Relaxed structures from a DFT study of gaseous InH3(C2H4); name: (ethylene)trihydridoindium

They can include metastable forms and fragments. An ion may have rearranged or come apart. Learned potentials proposed many of the starting structures.

The neutral form of InH3(C2H4) (2 C, 7 H and 1 In atoms, singlet), relaxed in ωB97X-D3(BJ):
10
pbc="F F F"
In -0.436 1.464 -0.482
H 1.187 2.048 -0.511
H -1.43 1.777 0.891
H -1.173 0.922 -1.944
C 0.363 -1.222 -0.297
C 0.248 -0.838 0.975
H 1.277 -1.053 -0.858
H -0.442 -1.734 -0.812
H 1.063 -0.343 1.494
H -0.657 -1.023 1.545

The anion of InH3(C2H4) (2 C, 7 H and 1 In atoms, charge -1, doublet), relaxed in ωB97X-D3(BJ):
10
pbc="F F F"
In -0.456 1.371 -0.211
H 1.05 2.084 -0.829
H -1.158 2.37 1.094
H -1.638 1.083 -1.507
C 0.634 -1.508 -0.296
C 0.06 -0.646 0.719
H 1.666 -1.362 -0.605
H -0.013 -1.988 -1.025
H 0.745 -0.397 1.535
H -0.89 -1.006 1.126

The neutral form of InH2(C2H4) (2 C, 6 H and 1 In atoms, doublet), relaxed in ωB97X-D3(BJ):
9
pbc="F F F"
In 0.353 -0.253 -1.339
H 1.011 -1.806 -1.582
H 0.053 1.063 -2.378
C -0.858 -0.111 0.631
C 0.451 0.397 0.89
H -1.683 0.578 0.487
H -1.12 -1.113 0.955
H 1.178 -0.223 1.403
H 0.615 1.468 0.933

The cation of InH2(C2H4) (2 C, 6 H and 1 In atoms, charge +1, singlet), relaxed in ωB97X-D3(BJ):
9
pbc="F F F"
In 0.43 -0.307 -1.623
H 0.95 -1.887 -1.493
H 0.057 1.168 -2.307
C -0.843 -0.09 0.764
C 0.378 0.422 0.991
H -1.674 0.546 0.469
H -1.057 -1.14 0.95
H 1.188 -0.198 1.366
H 0.571 1.487 0.883

The anion of InH2(C2H4) (2 C, 6 H and 1 In atoms, charge -1, singlet), relaxed in ωB97X-D3(BJ):
9
pbc="F F F"
In 0.347 -0.24 -1.279
H 1.046 -1.771 -1.763
H 0.118 0.966 -2.528
C -0.888 -0.153 0.528
C 0.526 0.404 0.808
H -1.697 0.574 0.606
H -1.14 -1.069 1.064
H 1.123 -0.177 1.512
H 0.566 1.466 1.052
